Relaxed structures from a DFT study of these cases:
- an O vacancy with added H near the interface of amorphous Al2O3 on bixbyite In2O3(001)
- an O vacancy near the interface of amorphous Al2O3 on bixbyite In2O3(001)

They can include metastable forms and reference structures, such as a clean host or a free molecule. Learned potentials proposed many of the starting structures, and made any amorphous part.

A periodic cell (Al44HIn48O137, charge +3), relaxed in r2SCAN:
230
Lattice="10.1571 0 0 0 10.1571 0 0 0 26.5713" pbc="T T T"
O 6.458 4.03 0.085
O 1.96 4.488 0.297
O 3.856 9.458 0.347
In 2.66 7.762 0.954
In 7.843 2.686 1.109
In 0.066 4.938 1.111
In 7.604 7.736 1.146
In 0.198 9.824 1.064
In 5.271 0.555 1.248
In 2.686 2.753 1.256
In 5.337 5.426 1.263
O 9.29 1.23 2.08
O 1.183 6.429 2.135
O 6.298 9.079 2.122
O 4.187 4.019 2.228
O 3.989 6.78 2.33
O 1.698 9.159 2.406
O 3.643 1.315 2.549
O 8.704 4.115 2.485
O 6.778 6.328 2.521
O 9.061 8.648 2.468
O 6.482 1.731 2.617
O 1.342 3.62 2.685
In 7.804 0.108 3.314
In 2.638 5.231 3.309
In 0.457 7.745 3.648
In 9.944 2.655 3.676
In 5.493 7.751 3.657
In 4.896 2.66 3.762
In 2.637 0.135 3.99
In 7.762 5.208 4.06
O 1.316 1.684 4.83
O 6.411 3.665 4.841
O 9.08 6.792 4.806
O 3.977 8.703 4.766
O 8.711 1.252 4.871
O 3.624 4.123 4.909
O 1.704 6.332 4.884
O 6.762 9.181 4.851
O 6.283 6.425 5.236
O 1.225 9.088 5.212
O 4.068 1.318 5.281
O 9.177 4.012 5.267
In 0.123 0.476 6.208
In 2.647 2.686 6.21
In 7.746 2.681 6.221
In 5.182 4.887 6.228
In 0.128 5.565 6.209
In 2.643 7.755 6.207
In 7.722 7.765 6.189
In 5.198 9.945 6.191
O 6.298 1.346 7.184
O 1.224 4.029 7.23
O 4.067 6.418 7.223
O 9.151 9.106 7.174
O 1.68 1.264 7.586
O 6.752 4.105 7.582
O 8.691 6.346 7.561
O 6.383 8.729 7.63
O 3.617 9.181 7.561
O 9.073 1.713 7.651
O 3.975 3.643 7.674
O 1.313 6.791 7.656
In 7.713 0.155 8.37
In 2.646 5.213 8.417
In 0.451 2.687 8.747
In 5.523 2.684 8.743
In 4.835 7.773 8.737
In 9.913 7.765 8.72
In 2.656 0.146 9.088
In 7.706 5.251 9.081
O 6.753 1.266 9.948
O 9.058 3.676 9.871
O 6.354 6.811 9.878
O 1.289 8.724 9.884
O 8.671 9.205 9.923
O 3.982 1.742 9.957
O 1.687 4.12 10.035
O 3.599 6.314 9.999
O 1.239 1.348 10.335
O 6.258 4.057 10.342
O 9.155 6.449 10.35
O 4.057 9.114 10.355
In 7.689 7.808 11.234
In 0.07 9.999 11.213
In 5.188 0.52 11.287
In 2.625 2.656 11.338
In 7.703 2.736 11.254
In 0.084 4.874 11.271
In 5.172 5.577 11.314
In 2.623 7.734 11.257
O 9.171 1.409 12.24
O 6.27 9.149 12.325
O 1.162 6.357 12.439
O 4.056 4.057 12.466
O 6.777 6.381 12.604
O 9.033 8.821 12.643
O 1.623 9.132 12.608
O 6.352 1.84 12.662
O 8.702 4.159 12.659
O 3.613 1.246 12.79
O 1.298 3.557 12.792
O 3.913 6.814 12.758
In 7.715 0.246 13.366
In 2.574 5.157 13.53
In 0.329 7.79 13.731
In 5.519 7.711 13.798
In 4.772 2.688 13.912
In 9.859 2.752 13.863
In 7.908 5.407 14.138
In 2.749 10.002 14.081
O 8.521 1.522 14.923
O 8.927 7.087 14.922
O 6.594 3.821 15.041
O 4.332 9.056 15.013
O 7.039 9.18 15.059
O 1.532 1.052 15.308
O 5.647 1.398 15.309
O 3.061 3.424 15.327
O 6.136 6.383 15.278
O 9.553 4.278 15.366
O 2.326 5.978 15.417
O 1.459 8.565 15.403
Al 7.144 2.258 15.682
Al 5.605 9.912 15.853
Al 8.182 8.25 16.032
Al 6.136 5.022 16.305
Al 2.114 2.291 16.523
Al 0.844 9.931 16.52
Al 3.068 4.824 16.586
Al 1.862 7.235 16.652
Al 10.065 4.865 16.913
O 9.457 9.12 16.937
O 4.75 4.396 17.139
O 0.26 6.576 17.302
O 7.124 2.27 17.435
O 1.551 3.914 17.38
O 7.536 5.031 17.407
O 7.293 7.757 17.45
O 5.907 9.959 17.543
O 1.006 1.193 17.637
O 3.575 2.067 17.597
O 2.987 6.269 17.745
O 1.66 8.683 17.883
H 3.424 1.323 18.206
Al 10.07 8.1 18.44
Al 4.743 3.261 18.54
Al 7.815 3.482 18.542
O 9.471 4.106 18.469
Al 7.705 6.426 18.473
Al 6.717 0.941 18.673
Al 6.076 8.468 18.701
Al 0.883 3.796 19.209
O 4.433 8.545 19.181
Al 2.784 8.802 19.339
Al 0.919 0.794 19.358
O 5.22 1.754 19.502
O 6.342 4.01 19.457
Al 3.032 5.966 19.489
O 6.329 6.747 19.468
O 9.022 7.022 19.534
O 3.684 4.182 19.605
O 9.988 9.533 19.648
O 7.152 9.638 19.624
O 2.616 0.384 19.717
O 7.892 2.018 19.762
O 0.466 2.316 20.105
O 1.472 5.166 20.05
O 2.144 7.442 20.247
Al 5.916 5.464 20.654
Al 8.507 9.593 20.738
Al 4.085 0.893 20.832
Al 6.4 2.587 20.892
O 4.245 6.217 20.98
Al 8.621 6.707 21.322
Al 9.208 2.331 21.395
Al 3.701 3.977 21.419
O 3.179 2.28 21.65
Al 1.592 6.166 21.649
O 5.419 3.968 21.737
O 7.349 5.595 21.668
O 5.668 1.155 21.768
O 7.973 8.289 21.839
O 3.721 9.488 21.791
O 9.171 0.591 21.912
O 7.714 2.994 22.003
O 10.043 6.085 22.104
Al 3.969 7.695 22.075
O 0.08 3.348 22.442
O 2.398 4.598 22.407
Al 1.751 2.804 22.775
O 2.425 7.28 22.823
O 1.445 0.959 22.954
Al 6.968 4.171 23.134
Al 2.925 0.03 23.202
O 5.234 7.664 23.341
Al 10.112 0.103 23.396
Al 6.942 8.249 23.368
Al 5.764 1.137 23.519
Al 9.991 4.862 23.47
O 0.095 8.588 23.919
O 6.923 9.967 23.995
O 4.129 0.908 24.132
O 6.18 2.713 24.144
O 6.142 5.374 24.128
O 8.439 4.613 24.194
O 7.957 7.325 24.436
O 1.553 3.232 24.533
Al 1.769 7.695 24.523
O 0.883 5.871 24.556
O 2.515 9.329 24.627
O 9.449 1.075 24.761
Al 4.822 6.304 24.852
O 4.077 4.537 25.171
Al 2.316 4.897 25.221
Al 7.479 5.753 25.29
Al 7.924 0.33 25.402
O 3.141 6.778 25.434
Al 9.454 7.755 25.385
Al 0.443 2.265 25.563
Al 5.245 3.245 25.556
Al 3.223 0.454 25.75
O 5.998 6.699 26.256
O 0.888 8.062 26.291
O 8.62 9.128 26.308
O 4.204 2.002 26.43
O 1.583 1.176 26.481
O 6.915 1.167 26.502
O 8.79 6.321 26.549
O 9.573 3.226 26.566

A periodic cell (Al44HIn48O137, charge +3), relaxed in HSE06:
230
Lattice="10.1571 0 0 0 10.1571 0 0 0 26.5713" pbc="T T T"
O 9.558 3.219 0.009
O 6.415 3.987 0.141
O 1.942 4.461 0.289
O 3.844 9.465 0.365
In 2.656 7.77 0.967
In 7.835 2.676 1.121
In 0.066 4.922 1.121
In 0.194 9.829 1.083
In 7.616 7.735 1.162
In 5.269 0.549 1.255
In 2.691 2.754 1.265
In 5.343 5.422 1.28
O 9.284 1.227 2.098
O 1.177 6.418 2.144
O 6.301 9.072 2.126
O 4.174 4.028 2.245
O 3.986 6.778 2.33
O 1.689 9.158 2.415
O 8.703 4.11 2.494
O 6.778 6.33 2.529
O 9.06 8.653 2.483
O 3.641 1.317 2.559
O 6.471 1.716 2.628
O 1.341 3.615 2.691
In 7.8 0.11 3.324
In 2.63 5.228 3.316
In 9.943 2.655 3.684
In 0.456 7.741 3.652
In 5.492 7.753 3.66
In 4.89 2.662 3.767
In 2.635 0.137 3.996
In 7.761 5.207 4.065
O 1.314 1.682 4.838
O 6.407 3.668 4.843
O 9.079 6.788 4.811
O 3.978 8.706 4.768
O 8.712 1.257 4.875
O 3.623 4.121 4.918
O 1.7 6.335 4.888
O 6.758 9.179 4.854
O 6.283 6.425 5.236
O 1.226 9.09 5.213
O 4.064 1.319 5.284
O 9.172 4.016 5.271
In 0.121 0.478 6.209
In 2.645 2.687 6.214
In 7.742 2.684 6.221
In 5.178 4.891 6.226
In 0.125 5.567 6.212
In 2.641 7.757 6.207
In 7.72 7.767 6.189
In 5.196 9.949 6.191
O 6.298 1.349 7.183
O 1.225 4.033 7.234
O 4.062 6.42 7.224
O 9.146 9.111 7.173
O 1.675 1.27 7.589
O 9.071 1.715 7.649
O 6.744 4.108 7.582
O 8.69 6.354 7.561
O 6.379 8.736 7.624
O 3.615 9.182 7.56
O 3.972 3.65 7.675
O 1.308 6.793 7.653
In 7.709 0.161 8.364
In 2.643 5.217 8.416
In 0.445 2.692 8.743
In 5.517 2.69 8.738
In 4.833 7.778 8.73
In 9.911 7.773 8.714
In 2.654 0.152 9.085
In 7.699 5.259 9.074
O 6.743 1.277 9.937
O 9.052 3.688 9.866
O 6.351 6.818 9.873
O 1.285 8.733 9.883
O 8.67 9.212 9.914
O 3.976 1.747 9.958
O 1.679 4.124 10.034
O 3.596 6.322 9.995
O 1.235 1.353 10.33
O 6.252 4.068 10.335
O 9.148 6.458 10.338
O 4.056 9.123 10.344
In 7.691 2.744 11.241
In 2.627 7.748 11.247
In 7.688 7.817 11.224
In 0.066 10.009 11.204
In 5.187 0.528 11.279
In 2.615 2.658 11.336
In 0.078 4.89 11.257
In 5.168 5.584 11.306
O 9.156 1.422 12.221
O 6.277 9.16 12.318
O 1.159 6.366 12.431
O 4.048 4.063 12.476
O 6.345 1.844 12.647
O 8.69 4.188 12.64
O 6.77 6.394 12.592
O 9.039 8.838 12.627
O 1.629 9.135 12.605
O 3.917 6.822 12.742
O 3.611 1.248 12.782
O 1.29 3.567 12.788
In 7.715 0.257 13.355
In 2.568 5.171 13.511
In 0.327 7.803 13.717
In 9.824 2.791 13.832
In 5.523 7.712 13.785
In 4.762 2.679 13.908
In 7.895 5.422 14.132
In 2.766 9.992 14.07
O 8.514 1.55 14.893
O 8.926 7.096 14.894
O 6.59 3.829 15.036
O 4.363 9.068 14.984
O 7.064 9.194 15.057
O 1.593 0.995 15.339
O 5.656 1.403 15.301
O 3.068 3.386 15.342
O 6.15 6.384 15.266
O 9.535 4.285 15.356
O 2.334 5.939 15.411
O 1.471 8.523 15.396
Al 7.145 2.271 15.677
Al 5.627 9.917 15.845
Al 8.194 8.245 16.027
Al 6.135 5.027 16.302
Al 2.131 2.26 16.534
Al 0.883 9.892 16.53
Al 3.063 4.789 16.585
Al 1.855 7.197 16.645
Al 10.06 4.848 16.904
O 9.479 9.102 16.927
O 4.754 4.393 17.136
O 0.251 6.557 17.291
O 7.13 2.268 17.432
O 1.537 3.89 17.375
O 7.529 5.031 17.409
O 7.305 7.756 17.447
O 5.92 9.96 17.538
O 1.019 1.166 17.639
O 3.577 2.072 17.626
O 2.975 6.24 17.739
O 1.666 8.656 17.88
H 3.42 1.337 18.24
Al 10.07 8.09 18.43
Al 4.751 3.265 18.545
Al 7.809 3.482 18.541
O 9.463 4.104 18.463
Al 7.71 6.425 18.472
Al 6.716 0.944 18.675
Al 6.086 8.47 18.698
Al 0.875 3.791 19.202
O 4.437 8.531 19.159
Al 2.793 8.788 19.335
Al 0.923 0.782 19.356
O 5.224 1.755 19.509
O 6.342 4.01 19.458
Al 3.033 5.956 19.486
O 6.34 6.749 19.47
O 9.027 7.018 19.531
O 3.697 4.187 19.608
O 9.993 9.521 19.641
O 7.157 9.642 19.624
O 2.62 0.369 19.72
O 7.887 2.025 19.765
O 1.479 5.152 20.047
O 0.46 2.306 20.091
O 2.158 7.43 20.247
Al 5.918 5.464 20.654
Al 8.517 9.584 20.732
Al 4.08 0.896 20.841
Al 6.397 2.589 20.896
O 4.25 6.215 20.983
Al 8.626 6.701 21.32
Al 9.203 2.324 21.388
Al 3.703 3.979 21.417
O 3.172 2.283 21.646
Al 1.602 6.16 21.647
O 5.42 3.97 21.739
O 7.355 5.588 21.664
O 5.657 1.164 21.776
O 7.979 8.285 21.836
O 3.723 9.487 21.797
O 9.184 0.583 21.905
O 7.711 2.982 22.013
O 10.052 6.082 22.098
Al 3.971 7.69 22.078
O 0.078 3.347 22.424
O 2.4 4.594 22.405
Al 1.745 2.805 22.77
O 2.428 7.279 22.823
O 1.452 0.961 22.967
Al 6.976 4.169 23.141
Al 2.931 0.029 23.21
O 5.243 7.66 23.336
Al 10.117 0.109 23.402
Al 6.942 8.261 23.363
Al 5.761 1.146 23.526
Al 10.01 4.858 23.466
O 0.104 8.598 23.932
O 6.922 9.976 23.997
O 4.129 0.909 24.142
O 6.153 5.373 24.139
O 6.178 2.717 24.159
O 8.451 4.635 24.189
O 7.962 7.358 24.441
O 1.521 3.249 24.523
Al 1.777 7.691 24.527
O 0.894 5.878 24.553
O 2.526 9.324 24.633
O 9.446 1.077 24.763
Al 4.826 6.286 24.867
O 4.074 4.532 25.172
Al 2.314 4.899 25.224
Al 7.497 5.793 25.27
Al 7.925 0.33 25.407
O 3.147 6.771 25.444
Al 9.465 7.775 25.396
Al 0.436 2.273 25.571
Al 5.236 3.237 25.571
Al 3.216 0.453 25.759
O 6.006 6.677 26.264
O 0.898 8.069 26.302
O 8.63 9.139 26.325
O 4.193 1.994 26.44
O 1.574 1.182 26.486
O 6.916 1.152 26.517
O 8.792 6.336 26.55

A periodic cell (Al44In48O138), relaxed in r2SCAN:
230
Lattice="10.1571 0 0 0 10.1571 0 0 0 26.5713" pbc="T T T"
O 9.549 3.226 0.011
O 6.443 4.026 0.07
O 1.947 4.465 0.267
O 3.848 9.48 0.347
In 2.66 7.782 0.97
In 7.826 2.679 1.117
In 0.067 4.927 1.135
In 7.61 7.734 1.135
In 0.183 9.816 1.056
In 5.268 0.56 1.258
In 2.688 2.76 1.257
In 5.339 5.442 1.255
O 9.289 1.226 2.068
O 1.187 6.437 2.124
O 6.3 9.078 2.108
O 4.184 4.032 2.215
O 3.994 6.792 2.318
O 1.694 9.178 2.394
O 3.637 1.326 2.541
O 8.689 4.114 2.485
O 6.782 6.332 2.504
O 9.06 8.646 2.453
O 6.477 1.736 2.615
O 1.329 3.637 2.669
In 7.806 0.108 3.326
In 2.64 5.245 3.325
In 9.939 2.664 3.691
In 0.454 7.753 3.658
In 5.494 7.763 3.668
In 4.892 2.676 3.773
In 2.631 0.15 4.002
In 7.758 5.22 4.07
O 1.317 1.7 4.824
O 6.41 3.678 4.837
O 9.071 6.806 4.801
O 3.967 8.718 4.754
O 6.755 9.19 4.846
O 8.709 1.265 4.864
O 3.624 4.134 4.901
O 1.697 6.351 4.879
O 6.28 6.436 5.225
O 1.214 9.105 5.203
O 4.063 1.333 5.273
O 9.176 4.026 5.26
In 0.12 0.49 6.229
In 2.644 2.7 6.231
In 7.741 2.699 6.24
In 5.18 4.906 6.248
In 0.119 5.581 6.232
In 2.637 7.776 6.224
In 7.718 7.777 6.212
In 5.19 9.963 6.212
O 6.292 1.365 7.186
O 1.224 4.045 7.225
O 4.064 6.442 7.223
O 9.145 9.119 7.183
O 1.674 1.279 7.584
O 9.07 1.73 7.648
O 6.752 4.13 7.583
O 8.686 6.358 7.567
O 6.373 8.743 7.629
O 3.606 9.207 7.558
O 3.975 3.664 7.671
O 1.304 6.813 7.656
In 7.706 0.172 8.394
In 2.642 5.238 8.442
In 0.443 2.71 8.767
In 5.521 2.711 8.77
In 4.825 7.795 8.765
In 9.907 7.78 8.755
In 2.639 0.166 9.111
In 7.701 5.271 9.111
O 9.052 3.696 9.882
O 6.354 6.838 9.895
O 1.278 8.751 9.902
O 8.661 9.22 9.941
O 6.749 1.29 9.956
O 3.973 1.765 9.958
O 1.676 4.146 10.031
O 3.596 6.344 10.016
O 1.221 1.376 10.348
O 6.261 4.08 10.357
O 9.143 6.469 10.374
O 4.045 9.139 10.358
In 0.044 10.03 11.249
In 5.177 0.542 11.302
In 2.626 2.695 11.348
In 7.714 2.75 11.285
In 0.081 4.893 11.307
In 5.174 5.61 11.35
In 2.612 7.765 11.293
In 7.67 7.833 11.275
O 9.144 1.415 12.295
O 6.241 9.172 12.341
O 4.067 4.094 12.482
O 1.142 6.395 12.475
O 1.581 9.162 12.632
O 6.344 1.869 12.665
O 8.72 4.145 12.694
O 6.759 6.412 12.655
O 8.988 8.853 12.691
O 3.602 1.282 12.804
O 1.308 3.605 12.791
O 3.909 6.856 12.794
In 7.646 0.26 13.444
In 2.578 5.204 13.544
In 0.284 7.812 13.763
In 4.781 2.72 13.918
In 9.937 2.7 13.91
In 5.495 7.779 13.874
In 7.926 5.416 14.143
In 2.679 10.082 14.096
O 8.574 1.466 15.016
O 8.855 7.131 14.957
O 4.224 9.091 15.037
O 1.242 1.225 15.097
O 6.663 3.856 15.087
O 6.859 9.216 15.123
O 5.745 1.451 15.265
O 3.067 3.438 15.315
O 6.112 6.422 15.348
O 9.558 4.264 15.391
O 2.328 6.012 15.462
O 1.381 8.673 15.466
Al 7.208 2.281 15.703
Al 8.03 8.274 16.034
Al 5.314 10.093 15.995
Al 6.151 5.039 16.33
Al 0.56 10.104 16.292
Al 2.178 2.183 16.434
Al 3.073 4.805 16.596
O 3.587 0.888 16.668
Al 1.855 7.272 16.691
Al 10.11 4.852 16.913
O 9.358 9.148 16.923
O 4.772 4.39 17.165
O 0.234 6.574 17.281
O 1.572 3.896 17.384
O 0.97 1.15 17.532
O 7.128 2.278 17.466
O 7.532 5.029 17.462
O 7.296 7.742 17.524
O 3.558 2.072 17.628
O 5.966 9.943 17.598
O 3.012 6.253 17.78
O 1.649 8.544 18.021
Al 10.048 8.118 18.384
Al 4.791 3.2 18.526
Al 7.84 3.496 18.55
O 9.498 4.111 18.488
Al 7.742 6.415 18.519
Al 6.771 0.924 18.692
Al 6.117 8.473 18.76
Al 0.936 3.771 19.184
Al 0.97 0.742 19.251
O 4.503 8.567 19.346
Al 2.82 8.758 19.352
O 5.278 1.726 19.519
O 6.362 3.984 19.488
Al 3.075 5.886 19.499
O 3.656 4.064 19.581
O 6.39 6.737 19.556
O 9.072 7.013 19.566
O 9.985 9.528 19.613
O 7.192 9.64 19.679
O 2.59 0.306 19.775
O 7.951 2.02 19.769
O 0.517 2.26 20.027
O 1.484 5.174 20.039
O 2.362 7.402 20.405
Al 5.982 5.407 20.685
Al 8.567 9.533 20.744
Al 4.076 0.842 20.786
Al 6.41 2.53 20.91
O 4.293 6.055 20.984
Al 9.214 2.283 21.301
Al 8.678 6.651 21.349
Al 3.744 3.947 21.41
O 3.193 2.246 21.652
O 7.421 5.513 21.694
Al 1.625 6.12 21.668
O 5.66 1.104 21.772
O 5.456 3.9 21.763
O 8.017 8.237 21.849
O 3.725 9.479 21.832
O 9.215 0.554 21.899
O 7.731 2.89 22.031
Al 3.919 7.659 21.956
O 10.092 6.037 22.15
O 0.081 3.334 22.307
O 2.416 4.555 22.388
Al 1.733 2.798 22.705
O 2.464 7.208 22.873
O 1.456 0.991 23.027
Al 7.028 4.106 23.14
Al 2.945 0.052 23.206
O 5.238 7.59 23.258
Al 6.942 8.2 23.342
Al 10.119 0.112 23.402
Al 5.771 1.108 23.513
Al 10.082 4.759 23.521
O 0.117 8.598 23.912
O 6.91 9.919 23.993
O 4.136 0.931 24.148
O 6.173 5.308 24.128
O 6.211 2.669 24.162
O 8.49 4.561 24.204
O 1.336 3.383 24.442
O 7.972 7.282 24.41
Al 1.793 7.708 24.522
O 0.854 5.947 24.605
O 2.547 9.327 24.623
O 9.421 1.076 24.755
Al 4.835 6.282 24.785
O 4.04 4.513 25.074
Al 2.308 4.974 25.23
Al 7.502 5.717 25.283
Al 7.914 0.296 25.395
O 3.161 6.765 25.446
Al 9.485 7.702 25.356
Al 0.398 2.294 25.543
Al 5.235 3.254 25.523
Al 3.226 0.474 25.746
O 5.996 6.682 26.211
O 0.902 8.087 26.291
O 8.625 9.089 26.273
O 1.595 1.232 26.407
O 4.213 2.021 26.428
O 6.925 1.132 26.513
O 8.795 6.302 26.545
